Relaxed surfaces of Fe5Ti6In2 (Cmmm)

Miller indices refer to the conventional cell with roughly a = 3.0 Å, b = 43.6 Å, c = 3.0 Å. A slab's termination, or an adsorbate's site, needn't be the most stable one. Unless it was free, the lattice is the bulk crystal's, which may come from another functional.

A (010) slab (5 Fe, 2 In and 6 Ti atoms, net moment 1.7 μB), relaxed in r2SCAN:
13
Lattice="3.0057 0 0 0 3.0311 0 0 0 33.8001" pbc="T T F"
In 0 0 7.381
Ti 1.503 1.516 9.48
Fe 0 0 10.897
Ti 1.503 1.516 12.427
Fe 0 0 13.916
Ti 1.503 1.516 15.405
Fe 0 0 16.9
Ti 1.503 1.516 18.395
Fe 0 0 19.884
Ti 1.503 1.516 21.373
Fe 0 0 22.903
Ti 1.503 1.516 24.32
In 0 0 26.419

A (111) slab (25 Fe, 10 In and 30 Ti atoms, net moment 10.6 μB), relaxed in r2SCAN:
65
Lattice="4.2687 0 0 1.0582 21.8403 0 0 0 24.1601" pbc="T T F"
In 0.957 12.277 7.326
Ti 3.063 14.459 7.588
Ti 3.152 17.343 7.705
Fe 0.987 15.881 7.757
Fe 1.049 18.834 7.805
Ti 3.204 20.299 7.783
Ti 2.179 1.407 7.881
Fe 1.084 21.774 7.918
Fe 4.32 2.876 8.012
Ti 2.205 4.362 8.007
In 4.392 9.517 7.966
Fe 4.333 5.808 8.144
Ti 2.21 7.27 8.185
In 3.125 12.208 9.539
Ti 0.948 14.303 9.647
Fe 3.133 15.73 9.755
Ti 1.029 17.248 9.837
Fe 3.185 18.741 9.844
Ti 1.071 20.222 9.941
Fe 3.223 21.709 9.946
Ti 4.316 1.355 10.039
Fe 2.195 2.834 10.048
Ti 4.345 4.334 10.141
Ti 4.37 7.349 10.133
Fe 2.216 5.819 10.157
In 2.232 9.483 10.23
In 1.02 12.092 11.72
Ti 3.147 14.22 11.901
Fe 1.026 15.631 11.883
Ti 3.176 17.181 11.927
Fe 1.06 18.663 11.978
Ti 3.211 20.149 12.03
Ti 2.187 1.274 12.13
Fe 1.094 21.632 12.08
Fe 4.339 2.76 12.182
Ti 2.222 4.242 12.233
Fe 4.373 5.792 12.278
Ti 2.252 7.203 12.259
In 4.378 9.331 12.44
In 3.167 11.94 13.93
Ti 1.029 14.074 14.027
Fe 3.183 15.604 14.003
Ti 1.053 17.089 14.019
Fe 3.204 18.589 14.112
Ti 1.082 20.069 14.121
Ti 0.059 1.202 14.219
Fe 3.234 21.555 14.214
Fe 2.213 2.682 14.316
Ti 4.37 4.175 14.323
Fe 2.265 5.693 14.405
Ti 4.45 7.12 14.514
In 2.274 9.215 14.622
Ti 3.189 14.153 15.975
Fe 1.065 15.615 16.016
Fe 1.078 18.547 16.148
In 1.006 11.906 16.194
Ti 3.194 17.061 16.153
Fe 1.104 21.49 16.242
Ti 3.22 20.016 16.279
Ti 2.195 1.124 16.377
Fe 4.349 2.589 16.355
Fe 4.412 5.542 16.403
Ti 2.247 4.081 16.455
Ti 2.336 6.964 16.572
In 4.442 9.146 16.834

A (001) slab (20 Fe, 8 In and 24 Ti atoms, net moment 8.6 μB), relaxed in r2SCAN:
52
Lattice="3.0057 0 0 -1.5028 21.8142 0 0 0 26.8242" pbc="T T F"
Ti 1.503 1.437 7.545
Ti 0 17.458 7.534
Ti 1.503 4.371 7.57
In 0 9.483 8.685
In 1.503 12.359 8.668
Fe 0 2.919 8.921
Fe 0 5.896 8.928
Fe 1.503 16.002 8.896
Fe 1.503 18.953 8.869
Fe 1.503 21.725 8.905
Ti 1.503 7.436 10.244
Ti 0 14.404 10.251
Ti 1.503 1.486 10.482
Ti 1.503 4.451 10.481
Ti 0 17.368 10.477
Ti 0 20.334 10.47
In 0 9.545 11.843
In 1.503 12.272 11.816
Fe 0 2.981 11.923
Fe 0 6.048 11.903
Fe 1.503 15.781 11.892
Fe 1.503 18.83 11.937
Fe -1.503 21.812 11.928
Ti 1.503 1.494 13.415
Ti 1.503 4.489 13.41
Ti 1.503 7.442 13.42
Ti 0 14.373 13.404
Ti 0 17.325 13.414
Ti 0 20.32 13.41
Fe 0 0.003 14.896
Fe 0 2.984 14.887
Fe 0 6.034 14.933
Fe 1.503 15.766 14.921
Fe 1.503 18.833 14.901
In 0 9.542 15.009
In 1.503 12.27 14.982
Ti 1.503 4.446 16.348
Ti 0 17.363 16.343
Ti 0 20.329 16.342
Ti 1.503 1.48 16.354
Ti 1.503 7.41 16.573
Ti 0 14.378 16.58
Fe 0 0.089 17.919
Fe 0 5.812 17.928
Fe 1.503 15.919 17.896
Fe 1.503 18.895 17.903
Fe 0 2.861 17.955
In 1.503 12.331 18.14
In 0 9.455 18.156
Ti 1.503 4.356 19.29
Ti 0 17.443 19.254
Ti 0 20.377 19.279

A (131) slab (25 Fe, 10 In and 30 Ti atoms, net moment 10.8 μB), relaxed in r2SCAN with the first 25 atoms held:
65
Lattice="4.2687 0 0 -1.0941 22.0478 0 0 0 25.9199" pbc="T T F"
Ti 0.018 1.164 11.065
Fe 2.152 2.631 11.28
Ti 0.018 4.102 11.496
In 3.21 11.979 11.573
Fe 2.152 5.608 11.717
Ti 0.018 7.012 11.923
Ti 1.076 14.106 11.885
Fe 3.21 15.51 12.091
In 2.152 9.139 12.235
Ti 1.076 17.016 12.312
Fe 3.21 18.487 12.528
Ti 1.076 19.954 12.744
Fe -1.058 21.428 12.96
Ti 2.17 0.854 13.176
Fe 0.036 2.321 13.392
Ti 2.17 3.792 13.607
In 1.094 11.669 13.685
Fe 0.036 5.298 13.828
Ti 2.17 6.702 14.034
Ti 3.228 13.796 13.997
Fe 1.094 15.2 14.203
In 0.036 8.829 14.347
Ti 3.228 16.706 14.424
Fe 1.094 18.177 14.64
Ti 3.228 19.644 14.855
In 3.129 12.964 7.089
Ti 1 14.765 7.802
Fe 3.177 16.149 8.059
Ti 1.051 17.63 8.147
Fe 3.192 19.111 8.397
Ti 1.064 20.568 8.534
Fe -1.076 22.019 8.818
Ti 2.152 1.449 8.947
Fe 0.012 2.897 9.225
In 0.995 12.171 9.279
Ti 2.148 4.379 9.401
Fe 0.003 5.818 9.715
Ti 3.118 14.365 9.801
Ti 2.132 7.239 9.881
In 0.068 9.433 9.981
Fe 1.047 15.842 10.025
Ti 3.195 17.314 10.251
Fe 1.064 18.797 10.418
Ti 3.202 20.259 10.672
Fe 1.064 21.738 10.839
Fe 1.088 21.119 15.081
Ti 0.044 0.549 15.248
Fe 2.183 2.011 15.502
Ti 0.051 3.495 15.669
Fe 2.199 4.966 15.895
In 3.179 11.375 15.939
Ti 1.115 13.569 16.039
Ti 0.129 6.443 16.118
Fe 3.243 14.99 16.205
Ti 1.098 16.429 16.519
In 2.251 8.637 16.641
Fe 3.234 17.911 16.695
Ti 1.094 19.36 16.973
Fe 3.228 20.837 17.102
Ti 2.183 0.24 17.386
Fe 0.055 1.698 17.523
Ti 2.195 3.178 17.773
Fe 0.07 4.66 17.861
Ti 2.247 6.043 18.117
In 0.117 7.844 18.831

A (150) slab (20 Fe, 8 In and 24 Ti atoms, net moment 9.9 μB), relaxed in r2SCAN:
52
Lattice="3.0311 0 0 0 23.0721 0 0 0 25.2039" pbc="T T F"
Fe 0 0.339 7.466
Ti 1.516 4.66 7.508
Fe 0 9.611 7.58
Ti 1.516 18.336 7.694
In 0 15.757 7.923
In 0 12.831 8.316
Ti 1.516 21.31 8.342
Fe 0 2.899 8.365
Ti 1.516 7.596 8.399
Fe 0 5.675 9.246
Ti 1.516 1.038 9.326
Ti 1.516 10.432 9.301
Fe 0 19.414 9.276
Ti 1.516 17.462 10.213
Fe 0 22.176 10.193
Ti 1.516 3.839 10.315
Fe 0 8.509 10.251
In 0 14.998 10.917
Fe 0 1.946 11.215
Ti 1.516 6.635 11.21
Ti 1.516 20.289 11.18
In 0 12.022 11.39
Ti 1.516 0.055 12.105
Fe 0 4.766 12.146
Ti 1.516 9.442 12.107
Fe 0 18.387 12.104
Ti 1.516 2.881 13.099
Fe 0 7.622 13.1
Ti 1.516 16.566 13.097
Fe 0 21.243 13.058
In 0 13.986 13.814
Fe 0 0.991 13.989
Ti 1.516 5.72 14.024
Ti 1.516 19.374 13.994
In 0 11.011 14.287
Ti 1.516 22.17 14.889
Fe 0 3.833 15.011
Ti 1.516 8.547 14.991
Fe 0 17.5 14.953
Ti 1.516 1.898 15.878
Fe 0 6.595 15.927
Ti 1.516 15.577 15.902
Fe 0 20.334 15.958
Fe 0 0.038 16.839
Ti 1.516 18.413 16.805
Ti 1.516 4.698 16.862
In 0 13.178 16.888
In 0 10.252 17.281
Ti 1.516 7.672 17.51
Fe 0 16.398 17.624
Fe 0 2.598 17.738
Ti 1.516 21.348 17.696

A (131) slab (25 Fe, 10 In and 30 Ti atoms, net moment 10.1 μB), relaxed in r2SCAN with the first 25 atoms held:
65
Lattice="4.2687 0 0 -1.0941 22.0478 0 0 0 25.2956" pbc="T T F"
Ti -0.018 1.784 10.753
Fe 2.116 3.251 10.968
Ti -0.018 4.722 11.184
In 3.175 12.599 11.261
Fe 2.116 6.228 11.405
Ti -0.018 7.632 11.611
Ti 1.04 14.726 11.573
Fe 3.175 16.13 11.779
In 2.116 9.759 11.923
Ti 1.04 17.636 12
Fe 3.175 19.107 12.216
Ti 1.04 20.574 12.431
Fe 0 0 12.648
Ti 2.134 1.474 12.864
Fe 0 2.941 13.079
Ti 2.134 4.412 13.295
In 1.058 12.289 13.373
Fe 0 5.918 13.516
Ti 2.134 7.322 13.722
Ti 3.193 14.416 13.685
Fe 1.058 15.82 13.891
In 0 9.449 14.034
Ti 3.193 17.326 14.112
Fe 1.058 18.797 14.328
Ti 3.193 20.264 14.543
In 2.134 10.491 7.616
Ti 0.975 15.41 7.552
Fe 3.149 16.838 7.771
Ti 1.024 18.279 7.832
Fe 3.161 19.76 8.086
Ti 1.031 21.212 8.218
Fe -0.016 0.603 8.507
Ti 2.116 2.086 8.637
Fe -0.019 3.527 8.912
In 0.93 12.832 9.013
Ti 2.117 5.01 9.088
Fe -0.015 6.439 9.404
Ti 3.108 14.972 9.449
Ti 2.106 7.876 9.51
In -0.01 9.974 9.749
Fe 1.016 16.474 9.711
Ti 3.164 17.939 9.939
Fe 1.031 19.427 10.102
Ti 3.168 20.884 10.359
Fe 2.123 0.317 10.527
Fe 1.052 21.731 14.769
Ti 0.007 1.164 14.937
Fe 2.144 2.621 15.193
Ti 0.011 4.108 15.356
In 3.185 12.074 15.547
Fe 2.159 5.574 15.584
Ti 0.067 7.076 15.846
Ti 1.069 14.172 15.786
Fe 3.19 15.609 15.891
Ti 1.058 17.038 16.208
In 2.245 9.216 16.282
Fe 3.193 18.521 16.383
Ti 1.058 19.962 16.659
Fe 3.191 21.444 16.788
Ti 2.144 0.835 17.078
Fe 0.013 2.287 17.209
Ti 2.151 3.769 17.464
Fe 0.025 5.21 17.524
Ti 2.199 6.638 17.743
In 1.04 11.557 17.68

A (1 11 0) slab (25 Fe, 10 In and 30 Ti atoms, net moment 12 μB), relaxed in r2SCAN:
65
Lattice="3.0311 0 0 0 27.3704 0 0 0 26.7165" pbc="T T F"
In 0 18.317 7.586
Ti 1.516 20.801 7.563
Fe 0 22.964 7.554
Ti 1.516 7.845 7.807
Fe 0 5.944 8.131
Ti 1.516 3.866 8.316
Fe 0 1.829 8.693
Ti 1.516 27.136 8.834
Fe 0 25.043 9.148
In 0 13.012 9.261
Ti 1.516 10.303 9.523
Ti 1.516 22.943 9.532
Fe 0 20.739 9.604
Fe 0 8.317 9.759
In 0 15.996 9.802
Ti 1.516 18.597 10.104
Ti 1.516 6.218 10.21
Fe 0 4.156 10.425
Ti 1.516 2.101 10.749
Fe 0 27.362 10.941
Ti 1.516 25.303 11.292
Fe 0 23.172 11.576
Ti 1.516 21.056 11.793
Ti 1.516 8.684 11.852
In 0 11.31 11.901
Fe 0 18.938 12.081
Fe 0 6.603 12.252
In 0 14.254 12.345
Ti 1.516 16.821 12.449
Ti 1.516 4.474 12.566
Fe 0 2.388 12.83
Ti 1.516 0.3 13.093
Fe 0 25.555 13.358
Ti 1.516 23.44 13.624
Fe 0 21.351 13.887
Ti 1.516 19.266 14.151
Ti 1.516 6.919 14.267
In 0 9.485 14.372
Fe 0 17.136 14.464
Fe 0 4.802 14.635
In 0 12.43 14.815
Ti 1.516 2.684 14.923
Ti 1.516 15.056 14.865
Fe 0 0.568 15.141
Ti 1.516 25.807 15.425
Fe 0 23.748 15.775
Ti 1.516 21.639 15.968
Fe 0 19.584 16.291
Ti 1.516 17.521 16.507
Ti 1.516 5.142 16.613
In 0 7.744 16.915
Fe 0 15.423 16.957
Fe 0 3.001 17.113
Ti 1.516 0.797 17.184
Ti 1.516 13.437 17.194
In 0 10.728 17.455
Fe 0 26.067 17.568
Ti 1.516 23.974 17.883
Fe 0 21.911 18.024
Ti 1.516 19.874 18.4
Fe 0 17.796 18.586
Ti 1.516 15.894 18.91
In 0 5.423 19.131
Fe 0 0.775 19.163
Ti 1.516 2.939 19.154

A (061) slab (20 Fe, 8 In and 24 Ti atoms, net moment 9.3 μB), relaxed in r2SCAN:
52
Lattice="3.0057 0 0 -1.5028 23.6335 0 0 0 25.7917" pbc="T T F"
In 0 5.011 6.968
Ti 0 13.397 7.439
Fe 0 0.381 7.694
Ti 0 19.506 7.991
Ti 1.503 2.523 8.39
Fe 1.503 14.592 8.714
Fe 1.503 21.36 8.711
Ti 0 16.609 9.043
In 1.503 11.561 9.303
Fe 0 4.263 9.507
Ti 1.503 6.096 9.575
Ti 0 23.315 9.565
Fe 1.503 18.599 9.795
In 0 8.734 10.178
Fe 0 1.621 10.354
Ti 0 13.938 10.498
Ti 0 20.546 10.72
Fe 1.503 15.867 11.175
Ti 1.503 3.514 11.295
Fe 1.503 22.491 11.516
Ti 0 17.773 11.799
Fe 0 5.539 11.913
Ti 1.503 0.78 12.33
Ti 1.503 7.375 12.526
In 1.503 12.515 12.641
Fe 1.503 19.739 12.594
Fe 0 2.729 13.198
In 0 9.952 13.151
Ti 0 15.092 13.265
Ti 0 21.687 13.462
Fe 1.503 16.928 13.879
Ti 1.503 4.694 13.992
Fe 1.503 23.61 14.276
Ti 0 18.954 14.497
Fe 0 6.6 14.616
Ti 1.503 1.921 15.072
Ti 1.503 8.529 15.294
Fe 1.503 20.846 15.437
In 1.503 13.733 15.614
Fe 0 3.868 15.996
Ti 0 16.371 16.217
Ti 0 22.785 16.227
Fe 1.503 18.205 16.284
In 0 10.906 16.489
Ti 1.503 5.859 16.749
Fe 0 1.107 17.081
Fe 0 7.876 17.078
Ti 0 19.944 17.402
Ti 1.503 2.961 17.801
Fe 1.503 22.086 18.097
Ti 1.503 9.07 18.353
In 1.503 17.457 18.823

A (041) slab (20 Fe, 8 In and 24 Ti atoms, net moment 9.6 μB), relaxed in r2SCAN:
52
Lattice="3.0057 0 0 -1.5028 22.6408 0 0 0 26.0988" pbc="T T F"
Fe 1.503 13.577 7.636
Ti 0 18.442 7.838
Fe 0 0.036 7.923
Ti 1.503 5.045 8.279
In 1.503 10.345 8.295
In 0 7.603 8.511
Ti 0 15.515 8.641
Fe 1.503 20.13 8.775
Ti 1.503 2.097 8.876
Ti 0 12.668 9.328
Fe 1.503 17.353 9.572
Ti 0 21.946 9.795
Fe 0 3.983 9.861
Fe 1.503 14.463 10.459
Fe 0 1.212 10.712
Ti 0 19.129 10.699
Ti 1.503 5.929 10.806
In 1.503 11.049 11.385
Ti 0 16.304 11.5
Ti 1.503 3.072 11.747
In 0 8.374 11.661
Fe 1.503 20.988 11.651
Ti 0 13.483 12.328
Fe 1.503 18.139 12.501
Ti 1.503 0.209 12.595
Fe 0 4.955 12.719
Fe 1.503 15.252 13.38
Ti 0 19.998 13.504
Fe 0 2.067 13.598
Ti 1.503 6.723 13.77
In 1.503 11.832 14.438
Ti 0 17.134 14.352
Fe 1.503 21.859 14.448
Ti 1.503 3.902 14.598
In 0 9.157 14.714
Ti 0 14.277 15.293
Ti 1.503 1.078 15.4
Fe 1.503 18.994 15.387
Fe 0 5.743 15.639
Fe 1.503 16.223 16.237
Ti 0 20.9 16.304
Fe 0 2.853 16.527
Ti 1.503 7.538 16.771
Ti 0 18.109 17.223
Fe 0 0.076 17.324
Ti 1.503 4.691 17.458
In 1.503 12.604 17.588
In 0 9.861 17.804
Ti 0 15.162 17.819
Fe 1.503 20.17 18.175
Ti 1.503 1.764 18.261
Fe 0 6.629 18.463

A (061) slab (20 Fe, 8 In and 24 Ti atoms, net moment 8.5 μB), relaxed in r2SCAN with the first 21 atoms held:
52
Lattice="3.0057 0 0 -1.5028 23.6335 0 0 0 25.7116" pbc="T T F"
Fe 1.503 20.89 10.795
Ti 1.503 8.58 11.001
Ti 0 16.22 11.1
Fe 0 3.91 11.305
In 0 11.147 11.572
Ti 0 22.841 11.624
Fe 1.503 18.112 11.953
Ti 1.503 5.866 12.132
Fe 0 1.166 12.449
Ti 0 20.1 12.766
Fe 0 7.854 12.945
Ti 1.503 3.125 13.275
In 1.503 14.819 13.326
Fe 1.503 22.056 13.593
Ti 1.503 9.746 13.798
Ti 0 17.386 13.898
Fe 0 5.076 14.103
Ti 1.503 0.374 14.421
In 0 12.314 14.37
Fe 1.503 19.279 14.751
Ti 1.503 7.032 14.93
Fe 0 5.413 7.49
In 1.503 12.581 7.593
Ti 1.503 0.914 7.822
Ti 1.503 7.341 8.135
Fe 1.503 19.517 8.125
Ti 0 15.154 8.299
Fe 0 2.739 8.551
In 0 9.93 8.592
Ti 0 21.654 8.875
Fe 1.503 16.893 9.203
Ti 1.503 4.686 9.403
Fe 0 -0.001 9.621
Ti 0 18.915 10.021
Fe 0 6.693 10.158
In 1.503 13.677 10.454
Ti 1.503 1.946 10.555
Fe 0 2.302 15.266
Ti 0 21.272 15.458
Fe 0 8.942 15.816
Ti 1.503 4.286 16.023
In 1.503 16.026 16.308
Fe 1.503 23.22 16.411
Ti 1.503 10.824 16.52
Ti 0 18.618 16.764
Fe 0 6.213 16.937
Ti 1.503 1.562 17.183
In 0 13.376 17.255
Fe 1.503 20.505 17.387
Ti 1.503 8.075 17.667
Fe 0 3.688 17.941
Ti 0 22.308 18.161

A (021) slab (20 Fe, 8 In and 24 Ti atoms, net moment 9.1 μB), relaxed in r2SCAN:
52
Lattice="3.0057 0 0 -1.5028 22.0237 0 0 0 26.3353" pbc="T T F"
In 0 8.668 6.951
Ti 0 20.637 7.511
Ti 0 17.656 7.935
Fe 0 5.789 8.033
Fe 0 2.765 8.251
Ti 0 14.702 8.408
Fe 0 0.104 8.72
Ti 1.503 7.432 9.118
Fe 1.503 19.236 9.064
Fe 1.503 16.34 9.443
Ti 1.503 4.555 9.667
In 1.503 12.494 9.762
Ti 1.503 1.691 10.038
In 0 9.817 10.165
Ti 0 20.8 10.457
Ti 0 17.876 10.835
Fe 0 6.3 10.907
Ti 0 14.878 11.109
Fe 0 3.363 11.328
Fe 0 0.434 11.701
Fe 1.503 19.526 12.066
Ti 1.503 7.964 12.151
Fe 1.503 16.517 12.459
Ti 1.503 5.035 12.601
In 1.503 12.973 12.929
Ti 1.503 2.09 12.969
In 0 10.303 13.407
Ti 0 21.185 13.366
Ti 0 18.24 13.735
Fe 0 6.759 13.876
Ti 0 15.311 14.185
Fe 0 3.749 14.269
Fe 0 0.817 14.634
Fe 1.503 19.912 15.007
Ti 1.503 8.398 15.227
Fe 1.503 16.975 15.429
Ti 1.503 5.399 15.5
Ti 1.503 2.475 15.879
In 1.503 13.458 16.17
Ti 0 21.584 16.297
In 0 10.782 16.573
Ti 0 18.72 16.668
Fe 0 6.935 16.892
Ti 0 15.843 17.217
Fe 0 4.04 17.271
Fe 0 1.148 17.616
Ti 1.503 8.573 17.928
Fe 1.503 20.511 18.084
Fe 1.503 17.487 18.302
Ti 1.503 5.62 18.4
Ti 1.503 2.638 18.824
In 1.503 14.607 19.385

A (081) slab (20 Fe, 8 In and 24 Ti atoms, net moment 9.1 μB), relaxed in r2SCAN with the first 20 atoms held:
52
Lattice="3.0057 0 0 -1.5028 24.9571 0 0 0 25.1149" pbc="T T F"
Fe 1.503 17.595 10.659
Fe 1.503 10.894 10.915
Ti 1.503 1.315 11.038
In 0 3.93 11.318
Ti 0 19.633 11.259
Ti 0 12.96 11.5
Fe 1.503 21.665 11.864
Fe 1.503 14.996 12.103
Ti 0 23.701 12.466
In 1.503 7.775 12.649
Ti 0 17.029 12.707
Ti 0 10.39 12.929
Fe 0 0.811 13.051
Fe 1.503 19.067 13.308
Fe 1.503 12.366 13.564
Ti 1.503 2.787 13.687
Ti 0 21.106 13.909
In 0 5.402 13.967
Ti 0 14.433 14.15
Fe 1.503 23.138 14.513
In 1.503 4.9 7.191
Ti 0 7.541 7.592
Ti 0 14.206 7.593
Fe 1.503 22.549 7.911
Fe 1.503 16.093 8.128
Ti 0 24.746 8.413
In 0 2.403 8.473
Fe 1.503 9.256 8.488
Ti 0 18.145 8.594
Ti 0 11.423 8.856
Fe 1.503 20.196 9.164
Fe 1.503 13.509 9.443
In 1.503 6.325 9.894
Ti 0 22.217 9.875
Ti 0 15.568 10.139
Ti 0 8.884 10.333
Fe 1.503 24.285 10.412
Fe 1.503 16.448 14.782
Ti 1.503 0.177 15.036
Ti 0 18.489 15.308
In 1.503 9.292 15.475
Ti 0 11.918 15.649
Fe 0 2.218 15.73
Fe 1.503 20.501 16.009
Fe 1.503 13.865 16.133
Ti 1.503 4.166 16.263
Ti 0 22.56 16.573
In 0 6.77 16.724
Ti 0 15.87 16.781
Fe 1.503 24.601 17.062
Fe 1.503 18.071 17.267
Ti 1.503 1.521 17.623

A (081) slab (20 Fe, 8 In and 24 Ti atoms, net moment 8.7 μB), relaxed in r2SCAN with the first 22 atoms held:
52
Lattice="3.0057 0 0 -1.5028 24.9571 0 0 0 25.0586" pbc="T T F"
In 1.503 4.83 10.545
Ti 0 14.084 10.604
Ti 0 7.445 10.826
Fe 1.503 22.823 10.948
Fe 1.503 16.122 11.205
Fe 1.503 9.421 11.461
Ti 0 24.799 11.584
Ti 0 18.161 11.805
In 0 2.457 11.864
Ti 0 11.488 12.046
Fe 1.503 20.193 12.41
Fe 1.503 13.524 12.649
Ti 0 22.229 13.012
In 1.503 6.302 13.195
Ti 0 15.556 13.253
Ti 0 8.917 13.475
Fe 1.503 24.295 13.597
Fe 1.503 17.595 13.854
Fe 1.503 10.894 14.11
Ti 1.503 1.315 14.233
In 0 3.93 14.513
Ti 0 19.633 14.455
Fe 1.503 10.443 7.503
In 1.503 3.432 7.8
Ti 0 19.428 7.898
Ti 0 12.63 7.982
Ti 0 6.047 8.216
Fe 1.503 21.31 8.461
Fe 1.503 14.627 8.589
Fe 1.503 7.914 8.858
Ti 0 23.255 8.867
In 0 0.919 9.031
Ti 0 16.677 9.17
Ti 0 10.014 9.451
Fe 1.503 18.729 9.749
Fe 1.503 12.072 9.98
Ti 0 20.764 10.467
Ti 0 12.952 14.591
Fe 1.503 21.645 15.078
Fe 1.503 14.988 15.309
Ti 0 23.703 15.608
Ti 0 17.04 15.889
In 1.503 7.84 16.027
Fe 0 0.846 16.2
Ti 0 10.461 16.192
Fe 1.503 19.089 16.469
Fe 1.503 12.406 16.597
Ti 1.503 2.713 16.842
Ti 0 21.086 17.077
Ti 0 14.288 17.16
In 0 5.327 17.258
Fe 1.503 23.274 17.556

A (170) slab (20 Fe, 8 In and 24 Ti atoms, net moment 9.6 μB), relaxed in r2SCAN with the first 20 atoms held:
52
Lattice="3.0311 0 0 0 24.2183 0 0 0 25.4202" pbc="T T F"
Ti 1.516 20.918 10.764
Ti 1.516 14.289 10.904
Fe 0 1.372 11.349
In 0 11.699 11.324
In 0 8.602 11.498
Fe 0 18.93 11.473
Ti 1.516 6.013 11.918
Ti 1.516 23.602 12.058
Ti 1.516 16.937 12.181
Fe 0 4.082 12.656
Fe 0 21.607 12.765
Fe 0 14.914 12.874
Ti 1.516 2.058 13.348
Ti 1.516 19.612 13.471
Ti 1.516 12.983 13.611
In 0 10.394 14.031
Fe 0 0.066 14.056
In 0 7.296 14.206
Fe 0 17.624 14.181
Ti 1.516 4.707 14.625
Fe 0 0.138 7.454
Fe 0 17.511 7.613
Ti 1.516 4.523 8.012
Ti 1.516 22.201 8.034
Ti 1.516 15.548 8.143
In 0 12.924 8.484
Fe 0 2.635 8.628
In 0 9.851 8.638
Fe 0 20.186 8.715
Ti 1.516 7.214 9.314
Ti 1.516 0.661 9.379
Ti 1.516 18.214 9.518
Fe 0 5.291 9.878
Fe 0 22.864 10.007
Fe 0 16.183 10.171
Ti 1.516 3.337 10.701
Ti 1.516 22.3 14.705
Ti 1.516 15.663 14.822
Fe 0 2.813 15.352
Fe 0 20.331 15.512
Fe 0 13.684 15.62
Ti 1.516 0.784 16.021
Ti 1.516 11.766 16.202
Ti 1.516 18.33 16.174
Fe 0 23.007 16.745
Fe 0 16.312 16.83
In 0 9.147 16.895
In 0 6.087 17.046
Ti 1.516 3.462 17.375
Ti 1.516 21.14 17.367
Ti 1.516 14.467 17.463
Fe 0 1.521 17.926

A (190) slab (25 Fe, 10 In and 30 Ti atoms, net moment 10.4 μB), relaxed in r2SCAN:
65
Lattice="3.0311 0 0 0 25.6671 0 0 0 27.0635" pbc="T T F"
Ti 1.516 3.115 7.545
Fe 0 12.128 7.6
Fe 0 1.189 8.021
Ti 1.516 9.925 7.956
In 0 19.184 8.107
In 0 22.208 8.335
Ti 1.516 24.877 8.339
Fe 0 7.92 8.468
Ti 1.516 16.524 8.585
Fe 0 14.495 8.834
Ti 1.516 5.839 8.9
Fe 0 3.746 9.403
Ti 1.516 12.481 9.548
Ti 1.516 1.685 10.041
Fe 0 10.401 9.962
Fe 0 25.27 10.425
Ti 1.516 8.357 10.509
Fe 0 6.29 10.936
In 0 17.719 10.865
Ti 1.516 23.33 10.908
Ti 1.516 15.073 11.019
In 0 20.754 11.02
Ti 1.516 4.261 11.483
Fe 0 13.004 11.586
Fe 0 2.207 12.013
Ti 1.516 10.91 12.043
Ti 1.516 0.143 12.524
Fe 0 8.847 12.531
Ti 1.516 6.79 13.027
Fe 0 23.731 12.953
In 0 16.058 13.44
Fe 0 4.752 13.532
Ti 1.516 13.439 13.53
Ti 1.516 21.732 13.534
In 0 19.112 13.623
Ti 1.516 2.713 14.036
Fe 0 11.44 14.11
Fe 0 0.656 14.533
Ti 1.516 9.361 14.539
Ti 1.516 24.26 15.02
Fe 0 7.296 15.05
Fe 0 22.166 15.478
Ti 1.516 5.243 15.581
In 0 14.416 16.043
Ti 1.516 20.097 16.044
Fe 0 3.214 16.127
Ti 1.516 11.84 16.156
In 0 17.451 16.199
Ti 1.516 1.147 16.555
Fe 0 9.9 16.639
Ti 1.516 7.818 17.022
Fe 0 24.77 17.101
Ti 1.516 22.689 17.516
Fe 0 5.757 17.661
Ti 1.516 3.664 18.163
Fe 0 20.676 18.23
Ti 1.516 18.647 18.478
Fe 0 1.583 18.596
Ti 1.516 10.293 18.724
In 0 12.962 18.729
Fe 0 8.314 19.042
In 0 15.986 18.957
Ti 1.516 25.245 19.107
Ti 1.516 6.388 19.519
Fe 0 23.042 19.463
